Relaxed point defects in Hf3SnO8 (P2)

Each is one defect in a periodic cell, named by the atoms that it adds and removes. Nearby atoms may have rearranged, and its site needn't be the most stable one. Unless it was free, the lattice is the bulk crystal's, which may come from another functional.

Hf in place of one O atom (Hf25O63Sn8, charge +2), loosely relaxed in r2SCAN:
96
Lattice="9.7646 -5.7285 -0.0118 -9.7646 -5.7285 0.0118 0.0801 -5.7285 -10.4337" pbc="T T T"
O 3.809 -10.121 -9.691
O -1.031 -13.126 -9.581
O -1.068 -7.273 -9.58
O -5.967 -13.056 -9.528
O -6.122 -10.179 -9.524
O 8.49 -10.204 -9.518
O 3.829 -12.984 -9.423
O -1.183 -10.296 -9.414
O -3.746 -11.942 -8.761
O -3.46 -9.046 -8.762
O 6.26 -8.998 -8.765
O 1.209 -8.781 -8.819
O 1.145 -5.958 -8.775
O 1.459 -14.614 -8.74
O 6.094 -11.891 -8.713
Sn 2.902 -10.991 -8.076
Hf 0.014 -13.533 -7.869
Sn -2.578 -10.658 -7.832
Sn -7.234 -10.526 -7.821
Sn 7.335 -10.522 -7.828
Hf 0.337 -10.307 -7.844
Hf 4.871 -7.796 -7.842
Hf 0.014 -7.352 -7.836
Hf -4.717 -7.806 -7.741
O -1.017 -11.75 -6.968
O -1.206 -8.981 -7.029
O 3.796 -6.146 -6.965
O 3.592 -9.073 -6.94
O -6.122 -9.02 -6.871
O 8.408 -8.919 -6.91
O 4.027 -12.006 -6.828
O -1.102 -5.999 -6.848
O 1.123 -13.087 -6.148
O -3.511 -10.232 -6.108
O 6.248 -10.216 -6.106
O -3.628 -7.399 -6.073
O 5.993 -7.356 -6.146
O 1.136 -7.305 -6.112
O 1.378 -4.482 -6.139
O 1.139 -10.191 -5.967
Hf 2.459 -8.639 -5.307
Hf -7.288 -8.583 -5.198
Hf -2.316 -8.629 -5.218
Hf 7.293 -8.592 -5.2
Hf 4.865 -5.751 -5.236
Hf -4.782 -5.736 -5.126
Hf 0.084 -5.668 -5.113
Hf 0.047 -11.6 -5.028
O 3.552 -10.274 -4.352
O 3.803 -7.398 -4.366
O -1.297 -10.28 -4.306
O -5.91 -7.399 -4.322
O -0.983 -7.402 -4.348
O 8.695 -7.438 -4.283
O -1.339 -4.511 -4.277
O 3.555 -4.527 -4.305
O 6.2 -9.056 -3.5
O -3.478 -9.018 -3.536
O 1.414 -9.024 -3.502
O 6.007 -6.183 -3.54
O 1.32 -3.341 -3.544
O 1.186 -11.953 -3.431
O -3.729 -6.198 -3.45
O 1.13 -6.159 -3.423
Hf 4.866 -7.76 -2.654
Sn -2.441 -10.63 -2.642
Sn 2.492 -10.594 -2.612
Hf 0.036 -7.858 -2.641
Hf -4.859 -7.814 -2.615
Sn -2.459 -4.89 -2.59
Sn 2.471 -4.883 -2.578
Hf 0.022 -2.125 -2.544
O -1.22 -6.28 -1.77
O 8.627 -6.205 -1.775
O -1.277 -9.105 -1.676
O 3.61 -9.034 -1.683
O -5.989 -6.168 -1.731
O 3.775 -6.188 -1.694
O 3.49 -3.254 -1.747
O -1.275 -3.398 -1.62
O 6.24 -4.518 -0.96
O 1.371 -10.191 -0.915
O -3.847 -7.406 -0.876
O 1.081 -7.377 -0.881
O 5.983 -7.422 -0.912
O 1.062 -1.614 -0.882
O -3.487 -4.556 -0.835
O 1.345 -4.542 -0.849
Hf -0.084 -5.831 -0.189
Hf -0.052 -11.366 -0.109
Hf -2.467 -8.594 -0.027
Hf 2.499 -8.553 -0.01
Hf 4.981 -5.764 -0.044
Hf -4.928 -5.743 -0.034
Hf -2.425 -2.852 0.003
Hf 2.424 -2.838 -0.01

Hf in place of one O atom (Hf25O63Sn8, charge +4), loosely relaxed in r2SCAN:
96
Lattice="9.7646 -5.7285 -0.0118 -9.7646 -5.7285 0.0118 0.0801 -5.7285 -10.4337" pbc="T T T"
Hf -2.355 -8.546 -10.414
O 3.754 -10.129 -9.643
O -1.058 -7.23 -9.58
O -5.979 -13.06 -9.539
O -0.901 -13.044 -9.508
O -6.081 -10.143 -9.533
O -1.224 -15.872 -9.438
O 3.792 -12.948 -9.425
O -1.133 -10.33 -9.348
O 1.19 -5.885 -8.855
O -3.741 -12.045 -8.818
O 6.267 -9.02 -8.783
O 1.491 -14.583 -8.732
O 6.093 -11.914 -8.725
O -3.418 -9.077 -8.732
O 1.215 -8.757 -8.738
Sn 2.778 -11.107 -8.15
Sn -2.639 -10.774 -7.86
Hf 4.825 -7.871 -7.861
Hf 0.057 -7.16 -7.869
Hf -0.006 -13.688 -7.762
Sn -7.192 -10.512 -7.835
Sn 7.293 -10.546 -7.816
Hf -4.728 -7.813 -7.768
Hf 0.191 -10.092 -7.704
O -0.922 -11.754 -7.047
O 3.51 -9.167 -7.013
O -1.156 -8.848 -6.989
O 3.807 -6.176 -6.991
O 3.951 -12.02 -6.864
O -6.083 -9.054 -6.85
O 8.387 -8.974 -6.861
O -1.117 -5.965 -6.811
O 5.992 -7.369 -6.192
O 1.353 -4.471 -6.184
O 1.112 -13.121 -6.136
O -3.444 -10.264 -6.116
O 6.204 -10.207 -6.103
O -3.659 -7.406 -6.096
O 1.147 -7.293 -6.124
O 1.19 -10.239 -6.003
Hf 2.487 -8.627 -5.324
Hf 4.871 -5.757 -5.254
Hf -7.272 -8.614 -5.188
Hf -2.328 -8.595 -5.202
Hf 7.245 -8.597 -5.165
Hf -4.822 -5.769 -5.158
Hf 0.083 -5.651 -5.076
Hf 0.066 -11.634 -4.995
O 3.555 -10.275 -4.374
O 3.827 -7.405 -4.39
O -1.271 -10.27 -4.321
O -5.919 -7.415 -4.318
O -0.972 -7.399 -4.329
O 8.694 -7.448 -4.291
O 3.553 -4.547 -4.311
O -1.356 -4.506 -4.249
O 1.42 -9.045 -3.553
O 6.016 -6.179 -3.558
O 1.307 -3.374 -3.551
O -3.468 -9.02 -3.533
O 6.195 -9.036 -3.462
O -3.747 -6.2 -3.472
O 1.194 -11.977 -3.418
O 1.136 -6.172 -3.397
Hf 0.073 -7.898 -2.653
Sn -2.44 -10.623 -2.648
Sn 2.512 -10.598 -2.636
Hf -4.857 -7.817 -2.607
Hf 4.861 -7.726 -2.641
Sn -2.506 -4.891 -2.591
Sn 2.479 -4.881 -2.572
Hf 0.011 -2.161 -2.531
O -1.238 -6.301 -1.797
O 8.606 -6.231 -1.796
O 3.609 -9.024 -1.705
O -5.983 -6.172 -1.743
O 3.785 -6.168 -1.682
O 3.489 -3.256 -1.726
O -1.226 -9.14 -1.625
O -1.245 -3.464 -1.555
O 1.379 -10.159 -0.955
O -3.812 -7.408 -0.889
O 5.974 -7.404 -0.888
O 1.064 -7.333 -0.865
O 6.281 -4.489 -0.932
O 1.039 -1.605 -0.877
O -3.468 -4.562 -0.803
O 1.337 -4.53 -0.84
Hf -0.153 -5.775 -0.297
Hf -0.077 -11.304 -0.175
Hf -4.94 -5.755 -0.055
Hf -2.417 -8.554 0.003
Hf 2.5 -8.545 -0.038
Hf 4.982 -5.711 -0.038
Hf 2.402 -2.825 -0.011

Hf in place of one O atom (Hf25O63Sn8, charge +6), loosely relaxed in r2SCAN:
96
Lattice="9.7646 -5.7285 -0.0118 -9.7646 -5.7285 0.0118 0.0801 -5.7285 -10.4337" pbc="T T T"
Hf -2.342 -14.298 -10.384
Hf -2.349 -8.541 -10.423
O -6.026 -10.104 -9.677
O 3.781 -13.052 -9.528
O -1.027 -13.022 -9.523
O 8.57 -10.332 -9.471
O -1.26 -10.18 -9.478
O 3.715 -10.13 -9.514
O -0.935 -7.342 -9.498
O -6.003 -12.89 -9.341
O 5.995 -12.068 -8.829
O 1.219 -11.664 -8.824
O -3.528 -9.026 -8.765
O 1.486 -8.916 -8.755
O 1.295 -14.553 -8.689
O -3.744 -11.868 -8.656
O 6.378 -9.099 -8.672
O 1.221 -5.966 -8.602
Sn -6.685 -11.034 -8.111
Hf 0.044 -4.42 -7.997
Hf 0.097 -12.934 -7.798
Sn 7.01 -10.836 -7.764
Sn -2.434 -10.533 -7.814
Sn 2.578 -10.531 -7.819
Hf -4.939 -7.854 -7.849
Hf 0.08 -7.898 -7.801
Hf 5.043 -7.846 -7.755
O -6.357 -9.228 -6.985
O -0.989 -5.945 -6.962
O 3.787 -11.942 -6.915
O -1.35 -8.919 -6.875
O 8.749 -8.905 -6.899
O -1.088 -11.69 -6.806
O 3.69 -9.075 -6.836
O 3.825 -6.394 -6.733
O 1.35 -10.131 -6.181
O -3.758 -7.317 -6.189
O 1.188 -13.001 -6.074
O -3.605 -10.194 -6.135
O 6.282 -10.192 -6.061
O 6.102 -7.364 -6.107
O 1.108 -7.256 -6.112
Hf 4.882 -11.419 -5.183
Hf -2.558 -8.644 -5.199
Hf 2.489 -8.553 -5.194
Hf -7.17 -8.454 -5.22
Hf 7.452 -8.54 -5.203
Hf 0.1 -11.315 -5.055
Hf 4.959 -5.767 -5.112
Hf -0.13 -6.016 -4.945
O 3.477 -4.541 -4.449
O -0.977 -13.065 -4.332
O -1.373 -10.215 -4.257
O 3.555 -10.222 -4.284
O 3.857 -7.395 -4.292
O -5.889 -7.339 -4.298
O -1.255 -4.491 -4.317
O -1.146 -7.46 -4.228
O 1.362 -3.364 -3.723
O 1.287 -9.097 -3.567
O -3.607 -9.068 -3.485
O 6.314 -9 -3.548
O -3.729 -6.154 -3.506
O 1.152 -6.243 -3.465
O 6.027 -6.192 -3.457
O 1.184 -11.921 -3.422
Sn 2.482 -4.882 -2.668
Hf 0.064 -2.176 -2.701
Sn -2.478 -10.616 -2.565
Sn 2.485 -10.606 -2.565
Hf 4.92 -7.834 -2.603
Hf -4.834 -7.736 -2.565
Sn -2.413 -4.857 -2.627
Hf 0.022 -7.899 -2.485
O 8.592 -6.273 -1.803
O -1.131 -6.196 -1.764
O 3.756 -6.173 -1.763
O 3.489 -8.983 -1.708
O 3.589 -3.293 -1.745
O -1.313 -9.115 -1.588
O -5.967 -6.168 -1.648
O -1.245 -3.355 -1.643
O 1.378 -4.435 -0.975
O 1.307 -10.221 -0.867
O 5.948 -7.383 -0.891
O 1.042 -7.32 -0.865
O -3.501 -4.454 -0.936
O 1.118 -1.672 -0.93
O -3.787 -7.394 -0.817
O 6.264 -4.533 -0.822
Hf -0.019 -0.173 -0.282
Hf -4.74 -5.705 -0.057
Hf 4.814 -5.749 -0.098
Hf -0.049 -5.591 -0.134
Hf 2.401 -8.522 -0.024
Hf 2.537 -2.842 -0.029

Hf in place of one O atom (Hf25O63Sn8, charge +3, atomic moments summing to 0.7 μB), loosely relaxed in r2SCAN:
96
Lattice="9.7646 -5.7285 -0.0118 -9.7646 -5.7285 0.0118 0.0801 -5.7285 -10.4337" pbc="T T T"
Hf -2.352 -8.563 -10.423
O 3.791 -10.118 -9.672
O -1.069 -7.247 -9.581
O -5.974 -13.053 -9.532
O -0.978 -13.08 -9.542
O -6.105 -10.156 -9.526
O 8.516 -10.168 -9.48
O 3.789 -12.947 -9.408
O -1.177 -10.3 -9.394
O -3.744 -11.981 -8.783
O 6.269 -9.004 -8.769
O 1.208 -8.77 -8.788
O 1.16 -5.928 -8.806
O 1.465 -14.599 -8.736
O 6.087 -11.901 -8.72
O -3.444 -9.055 -8.748
Sn 2.858 -11.077 -8.133
Hf -0.015 -13.62 -7.812
Sn -2.599 -10.704 -7.847
Sn -7.219 -10.521 -7.827
Sn 7.312 -10.541 -7.823
Hf 0.308 -10.257 -7.819
Hf 4.849 -7.829 -7.849
Hf 0.028 -7.273 -7.85
Hf -4.721 -7.812 -7.745
O -0.979 -11.764 -7.007
O 3.559 -9.111 -6.972
O -1.153 -8.959 -7.028
O 3.802 -6.156 -6.976
O -6.108 -9.034 -6.862
O 8.406 -8.96 -6.879
O 3.997 -12.015 -6.836
O -1.115 -5.994 -6.828
O 1.116 -13.102 -6.153
O 5.994 -7.364 -6.164
O 1.365 -4.474 -6.159
O -3.478 -10.246 -6.113
O 6.23 -10.213 -6.104
O -3.634 -7.406 -6.085
O 1.141 -7.296 -6.118
O 1.148 -10.206 -5.984
Hf 2.471 -8.639 -5.322
Hf -7.281 -8.594 -5.194
Hf -2.305 -8.62 -5.225
Hf 7.268 -8.596 -5.178
Hf 4.867 -5.754 -5.245
Hf -4.8 -5.749 -5.137
Hf 0.085 -5.661 -5.095
Hf 0.056 -11.616 -5.016
O 3.553 -10.274 -4.361
O 3.811 -7.4 -4.377
O -1.283 -10.278 -4.313
O -5.911 -7.407 -4.32
O -0.972 -7.405 -4.34
O 8.694 -7.444 -4.288
O -1.348 -4.511 -4.262
O 3.555 -4.533 -4.309
O -3.462 -9.013 -3.54
O 1.42 -9.033 -3.52
O 6.197 -9.045 -3.48
O -3.737 -6.195 -3.456
O 6.009 -6.178 -3.545
O 1.314 -3.353 -3.548
O 1.191 -11.965 -3.43
O 1.131 -6.162 -3.407
Sn -2.438 -10.624 -2.646
Sn 2.5 -10.598 -2.622
Hf 0.056 -7.878 -2.644
Hf -4.851 -7.815 -2.612
Hf 4.858 -7.743 -2.648
Sn -2.48 -4.889 -2.588
Sn 2.474 -4.878 -2.577
Hf 0.017 -2.139 -2.538
O -1.229 -6.29 -1.778
O 8.616 -6.217 -1.782
O 3.606 -9.026 -1.69
O -5.986 -6.169 -1.734
O 3.777 -6.177 -1.687
O 3.491 -3.252 -1.739
O -1.251 -9.121 -1.649
O -1.255 -3.434 -1.585
O 1.375 -10.175 -0.93
O -3.831 -7.404 -0.879
O 1.067 -7.351 -0.864
O 5.972 -7.413 -0.899
O 6.259 -4.498 -0.949
O 1.052 -1.607 -0.88
O -3.483 -4.554 -0.823
O 1.342 -4.531 -0.846
Hf -0.125 -5.788 -0.241
Hf -0.063 -11.337 -0.133
Hf -2.442 -8.569 -0.011
Hf 2.493 -8.549 -0.022
Hf -4.933 -5.745 -0.041
Hf 4.985 -5.736 -0.047
Hf 2.417 -2.828 -0.012

Hf in place of one O atom (Hf25O63Sn8, charge +5, atomic moments summing to 0.7 μB), loosely relaxed in r2SCAN:
96
Lattice="9.7646 -5.7285 -0.0118 -9.7646 -5.7285 0.0118 0.0801 -5.7285 -10.4337" pbc="T T T"
Hf -2.351 -8.549 -10.417
O 3.699 -10.144 -9.584
O -1.037 -7.255 -9.565
O -5.974 -13.066 -9.545
O -0.893 -13.041 -9.518
O 3.834 -13.008 -9.467
O -6.086 -10.157 -9.546
O -1.211 -15.867 -9.416
O -1.155 -10.332 -9.38
O 1.213 -5.908 -8.864
O 1.487 -14.596 -8.754
O -3.734 -12.03 -8.849
O 6.261 -9.015 -8.777
O 6.061 -11.893 -8.707
O -3.415 -9.067 -8.725
O 1.271 -8.825 -8.709
Sn 2.897 -10.758 -7.866
Hf 4.88 -7.788 -7.874
Hf 0.08 -7.149 -7.856
Hf -0.027 -13.742 -7.781
Sn -2.675 -10.768 -7.848
Sn 7.286 -10.552 -7.807
Sn -7.189 -10.503 -7.841
Hf -4.758 -7.811 -7.797
Hf 0.101 -10.097 -7.75
O -0.939 -11.759 -7.062
O -1.143 -8.849 -6.98
O 3.829 -6.143 -6.985
O 3.579 -9.071 -6.938
O -6.092 -9.044 -6.85
O 3.907 -12.036 -6.824
O 8.371 -8.997 -6.846
O -1.109 -5.976 -6.814
O 1.102 -13.119 -6.185
O 6.024 -7.324 -6.196
O 1.345 -4.467 -6.195
O 1.305 -10.306 -6.15
O -3.449 -10.239 -6.104
O 6.189 -10.208 -6.095
O -3.672 -7.394 -6.104
O 1.156 -7.294 -6.115
Hf -7.283 -8.603 -5.197
Hf -2.354 -8.579 -5.186
Hf 2.488 -8.566 -5.248
Hf 7.237 -8.589 -5.165
Hf 4.877 -5.729 -5.233
Hf -4.798 -5.787 -5.118
Hf 0.079 -5.636 -5.069
Hf 0.071 -11.635 -5.017
O 3.552 -10.276 -4.383
O 3.834 -7.38 -4.368
O -1.056 -13.165 -4.305
O -1.258 -10.268 -4.338
O -5.918 -7.427 -4.305
O -0.977 -7.394 -4.338
O 3.548 -4.534 -4.304
O -1.359 -4.494 -4.245
O 1.378 -9.093 -3.597
O 6.025 -6.185 -3.553
O 1.301 -3.39 -3.556
O 1.204 -12.001 -3.451
O -3.469 -9.034 -3.529
O 6.192 -9.039 -3.464
O -3.738 -6.222 -3.455
O 1.146 -6.202 -3.413
Hf 0.054 -7.916 -2.661
Sn -2.432 -10.636 -2.644
Sn 2.507 -10.622 -2.646
Hf -4.862 -7.845 -2.595
Hf 4.877 -7.729 -2.616
Sn -2.51 -4.889 -2.594
Sn 2.468 -4.897 -2.575
Hf 0.005 -2.167 -2.546
O -1.254 -6.323 -1.83
O -5.997 -6.202 -1.752
O 8.61 -6.244 -1.792
O 3.597 -9.037 -1.731
O 3.772 -6.181 -1.678
O 3.504 -3.297 -1.698
O -1.234 -9.156 -1.627
O -1.239 -3.48 -1.555
O 1.371 -10.173 -0.978
O -3.815 -7.415 -0.887
O 5.981 -7.39 -0.88
O 1.05 -7.339 -0.886
O 6.274 -4.508 -0.918
O 1.035 -1.612 -0.888
O -3.482 -4.55 -0.816
O 1.329 -4.538 -0.838
Hf -0.178 -5.784 -0.344
Hf -0.073 -11.308 -0.17
Hf 2.502 -8.544 -0.051
Hf -4.952 -5.749 -0.083
Hf -2.427 -8.572 -0.001
Hf 4.946 -5.728 -0.026
Hf 2.398 -2.813 -0.033

Sn in place of one O atom (Hf24O63Sn9, charge +2), loosely relaxed in r2SCAN:
96
Lattice="9.7646 -5.7285 -0.0118 -9.7646 -5.7285 0.0118 0.0801 -5.7285 -10.4337" pbc="T T T"
Hf -2.396 -14.336 -10.42
Hf 2.516 -8.517 -10.43
O 3.88 -10.026 -9.903
O -1.02 -13.083 -9.55
O 3.846 -13.058 -9.482
O -5.943 -12.996 -9.507
O -6.169 -10.176 -9.495
O -1.262 -10.229 -9.54
O 8.462 -10.212 -9.467
O -1.094 -7.298 -9.544
O -3.691 -11.762 -8.753
O -3.437 -8.939 -8.764
O 1.318 -8.899 -8.781
O 1.382 -14.643 -8.734
O 6.269 -8.944 -8.676
O 1.127 -6.078 -8.743
O 5.743 -11.653 -8.559
Sn 1.289 -10.884 -8.081
Sn 3.858 -10.624 -7.922
Hf -0.097 -13.619 -7.803
Sn -7.314 -10.578 -7.809
Sn 7.335 -10.582 -7.779
Sn -2.376 -10.541 -7.823
Hf 0.002 -7.638 -7.82
Hf 5.009 -7.531 -7.842
Hf -4.824 -7.902 -7.724
O -1.091 -11.879 -6.946
O -6.177 -9.086 -6.856
O -1.259 -9.002 -6.932
O 8.396 -9.035 -6.851
O 3.793 -8.879 -6.863
O -1.106 -6.114 -6.898
O 3.8 -6.088 -6.923
O 3.862 -12.207 -6.618
O 1.076 -13.089 -6.193
O 6.151 -10.258 -6.114
O -3.529 -10.193 -6.148
O 1.22 -10.198 -6.113
O -3.646 -7.393 -6.107
O 1.135 -7.33 -6.12
O 6.043 -7.277 -6.094
O 1.32 -4.461 -6.14
Hf 2.458 -8.631 -5.297
Hf -0.014 -11.514 -5.163
Hf -4.884 -11.395 -5.189
Hf -2.369 -8.612 -5.197
Hf 7.269 -8.573 -5.177
Hf -7.304 -8.528 -5.207
Hf 0.041 -5.708 -5.174
Hf -4.793 -5.838 -5.044
O 3.79 -7.377 -4.378
O -1.097 -13.131 -4.305
O -1.316 -10.268 -4.293
O 3.562 -10.272 -4.341
O -1.006 -7.415 -4.331
O -1.385 -4.539 -4.331
O 3.504 -4.503 -4.315
O -5.924 -7.435 -4.212
O 1.282 -3.303 -3.575
O 1.146 -11.923 -3.521
O -3.535 -9.066 -3.518
O 6.174 -9.069 -3.52
O 1.391 -9.03 -3.54
O 5.985 -6.178 -3.505
O -3.7 -6.262 -3.408
O 1.092 -6.151 -3.448
Hf 4.824 -7.791 -2.693
Sn -2.439 -10.632 -2.617
Sn 2.453 -10.618 -2.624
Hf 0.034 -7.847 -2.631
Sn -2.462 -4.88 -2.624
Sn 2.395 -4.842 -2.605
Hf 0.013 -2.053 -2.594
Hf -4.861 -7.849 -2.535
O -1.213 -6.248 -1.798
O 3.711 -6.186 -1.765
O 3.421 -3.228 -1.78
O -1.317 -9.059 -1.665
O 3.556 -9.033 -1.687
O -5.999 -6.155 -1.714
O 8.613 -6.194 -1.732
O -1.272 -3.385 -1.69
O 1.324 -10.212 -0.923
O 1.036 -7.351 -0.855
O 5.964 -7.415 -0.949
O -3.524 -4.521 -0.902
O 6.241 -4.527 -0.925
O 1.045 -1.602 -0.894
O -3.849 -7.394 -0.803
O 1.315 -4.531 -0.843
Hf 4.891 -5.822 -0.182
Hf -0.184 -5.741 -0.211
Hf -0.045 -11.416 -0.034
Hf 2.436 -8.569 -0.004
Hf -4.936 -5.674 -0.033
Hf -2.419 -2.863 -0.039

Sn in place of one O atom (Hf24O63Sn9, charge +4), loosely relaxed in r2SCAN:
96
Lattice="9.7646 -5.7285 -0.0118 -9.7646 -5.7285 0.0118 0.0801 -5.7285 -10.4337" pbc="T T T"
Hf -2.328 -14.279 -10.421
O 3.742 -10.11 -9.667
O -1.083 -7.229 -9.573
O -5.958 -13.042 -9.532
O -0.878 -13.045 -9.511
O -6.09 -10.141 -9.514
O -1.227 -15.86 -9.421
O 3.744 -12.915 -9.398
O -1.108 -10.316 -9.392
O -3.723 -11.968 -8.77
O -3.423 -9.037 -8.756
O 6.279 -8.996 -8.762
O 1.252 -8.718 -8.77
O 1.146 -5.932 -8.803
O 1.474 -14.609 -8.742
O 6.022 -11.877 -8.707
Sn 2.936 -10.947 -8.056
Sn -2.563 -10.679 -7.851
Sn 0.362 -10.302 -7.85
Hf 4.877 -7.802 -7.856
Hf -0.025 -13.736 -7.757
Sn 7.287 -10.565 -7.807
Sn -7.223 -10.538 -7.828
Hf -4.755 -7.834 -7.772
Hf 0.026 -7.303 -7.849
O -0.929 -11.784 -7.062
O 3.544 -9.163 -7.023
O -1.131 -9.024 -7.047
O 3.787 -6.182 -6.968
O -6.101 -9.068 -6.851
O 3.898 -12.067 -6.798
O 8.379 -9.013 -6.839
O -1.143 -6.032 -6.824
O 1.11 -13.104 -6.171
O 5.989 -7.365 -6.159
O 1.321 -4.445 -6.188
O -3.466 -10.256 -6.12
O 6.188 -10.222 -6.097
O -3.665 -7.422 -6.11
O 1.141 -7.288 -6.114
O 1.195 -10.196 -5.982
Hf 2.467 -8.623 -5.318
Hf -7.276 -8.593 -5.195
Hf -2.319 -8.623 -5.23
Hf 7.244 -8.6 -5.157
Hf 4.87 -5.739 -5.246
Hf -4.807 -5.781 -5.12
Hf 0.062 -5.658 -5.107
Hf 0.062 -11.599 -5.026
O 3.563 -10.273 -4.366
O -0.978 -7.416 -4.351
O 3.814 -7.397 -4.384
O -1.075 -13.16 -4.294
O -1.278 -10.272 -4.312
O -5.912 -7.424 -4.292
O -1.367 -4.511 -4.259
O 3.532 -4.541 -4.317
O -3.461 -9.012 -3.546
O 1.438 -9.03 -3.537
O 6.188 -9.032 -3.458
O 6.001 -6.165 -3.54
O 1.31 -3.342 -3.548
O 1.188 -11.956 -3.444
O -3.744 -6.199 -3.448
O 1.109 -6.154 -3.408
Hf 0.059 -7.896 -2.671
Hf 4.84 -7.727 -2.652
Sn -2.438 -10.616 -2.639
Sn 2.512 -10.603 -2.625
Hf -4.842 -7.823 -2.587
Sn -2.5 -4.878 -2.592
Sn 2.457 -4.869 -2.58
Hf 0.005 -2.124 -2.551
O -1.239 -6.295 -1.814
O 8.6 -6.216 -1.77
O 3.612 -9.03 -1.688
O -5.979 -6.173 -1.722
O 3.762 -6.168 -1.689
O 3.496 -3.262 -1.725
O -1.244 -9.115 -1.634
O -1.249 -3.438 -1.587
O 1.374 -10.171 -0.94
O -3.805 -7.396 -0.863
O 5.955 -7.392 -0.887
O 1.066 -7.34 -0.881
O 6.27 -4.477 -0.924
O 1.039 -1.585 -0.89
O -3.453 -4.553 -0.802
O 1.336 -4.52 -0.833
Hf -0.147 -5.785 -0.325
Hf -0.066 -11.322 -0.125
Hf 4.969 -5.718 -0.067
Hf 2.491 -8.547 -0.028
Hf -4.923 -5.735 -0.034
Hf -2.432 -2.802 -0.008
Hf 2.403 -2.784 -0.023

Sn in place of one O atom (Hf24O63Sn9, charge +6), loosely relaxed in r2SCAN:
96
Lattice="9.7646 -5.7285 -0.0118 -9.7646 -5.7285 0.0118 0.0801 -5.7285 -10.4337" pbc="T T T"
Hf -2.343 -14.293 -10.376
Hf -2.298 -8.526 -10.417
O -6.002 -10.094 -9.735
O -1.065 -12.961 -9.506
O 3.801 -13.04 -9.532
O 3.662 -10.131 -9.508
O -0.919 -7.307 -9.48
O 8.601 -10.294 -9.361
O -1.235 -10.164 -9.45
O -5.992 -12.865 -9.328
O 1.215 -14.524 -8.918
O 1.183 -11.686 -8.78
O 6.244 -9.049 -8.783
O 5.983 -11.945 -8.713
O -3.465 -8.982 -8.736
O 1.484 -8.872 -8.705
O -3.759 -11.805 -8.609
O 1.267 -5.875 -8.532
Sn -6.586 -11.028 -8.134
Hf 0.037 -13.001 -7.87
Hf -4.897 -7.814 -7.859
Sn 7.135 -10.638 -7.818
Sn -2.389 -10.506 -7.773
Sn 2.557 -10.536 -7.821
Hf 0.076 -7.836 -7.771
Sn -9.545 -10.054 -7.731
Hf 5.024 -7.846 -7.739
O 8.385 -8.921 -7.112
O -6.16 -9.301 -7.008
O 3.656 -12.02 -6.877
O -0.895 -5.876 -6.92
O -0.975 -11.693 -6.757
O 3.689 -9.101 -6.829
O -1.313 -8.898 -6.805
O 3.811 -6.413 -6.706
O 1.009 -14.329 -6.383
O -3.506 -10.234 -6.061
O 1.388 -10.231 -6.143
O 6.262 -10.218 -6.077
O -3.815 -7.358 -6.143
O 6.11 -7.372 -6.098
O 1.126 -7.296 -6.064
Hf 4.868 -11.447 -5.223
Hf -7.087 -8.682 -5.213
Hf 2.526 -8.578 -5.181
Hf 7.472 -8.552 -5.203
Hf -2.582 -8.587 -5.147
Hf 5.011 -5.819 -5.116
Hf 0.021 -11.145 -4.95
Hf -0.065 -6.006 -4.91
O -0.896 -13.039 -4.392
O 3.497 -4.616 -4.42
O 3.573 -10.235 -4.281
O -5.925 -7.376 -4.301
O 3.893 -7.426 -4.27
O -1.221 -4.472 -4.33
O -1.401 -10.117 -4.155
O -1.13 -7.425 -4.206
O 1.223 -9.164 -3.627
O 1.434 -3.367 -3.601
O 1.223 -11.936 -3.502
O 6.35 -8.98 -3.535
O -3.726 -6.154 -3.527
O -3.626 -9.063 -3.448
O 1.199 -6.26 -3.423
O 6.06 -6.201 -3.443
Hf 0.106 -2.132 -2.677
Sn 2.503 -10.625 -2.58
Hf 4.952 -7.829 -2.563
Hf -4.865 -7.711 -2.57
Sn -2.399 -4.855 -2.642
Sn 2.496 -4.892 -2.586
Sn -2.513 -10.611 -2.505
Hf 0.033 -7.919 -2.475
O 3.485 -8.971 -1.759
O -1.124 -6.192 -1.762
O 8.63 -6.225 -1.785
O 3.799 -6.164 -1.724
O 3.602 -3.284 -1.697
O -5.952 -6.155 -1.635
O -1.211 -3.346 -1.647
O -1.292 -9.122 -1.547
O 1.314 -10.196 -0.94
O 1.05 -7.284 -0.881
O -3.476 -4.43 -0.942
O 1.385 -4.411 -0.912
O 1.112 -1.599 -0.891
O -3.759 -7.372 -0.833
O 5.984 -7.358 -0.845
O 6.28 -4.527 -0.776
Hf -0.047 -11.505 -0.207
Hf 2.415 -8.51 -0.052
Hf -4.693 -5.697 -0.059
Hf -0.047 -5.576 -0.133
Hf 4.828 -5.729 -0.017
Hf 2.512 -2.802 -0.007
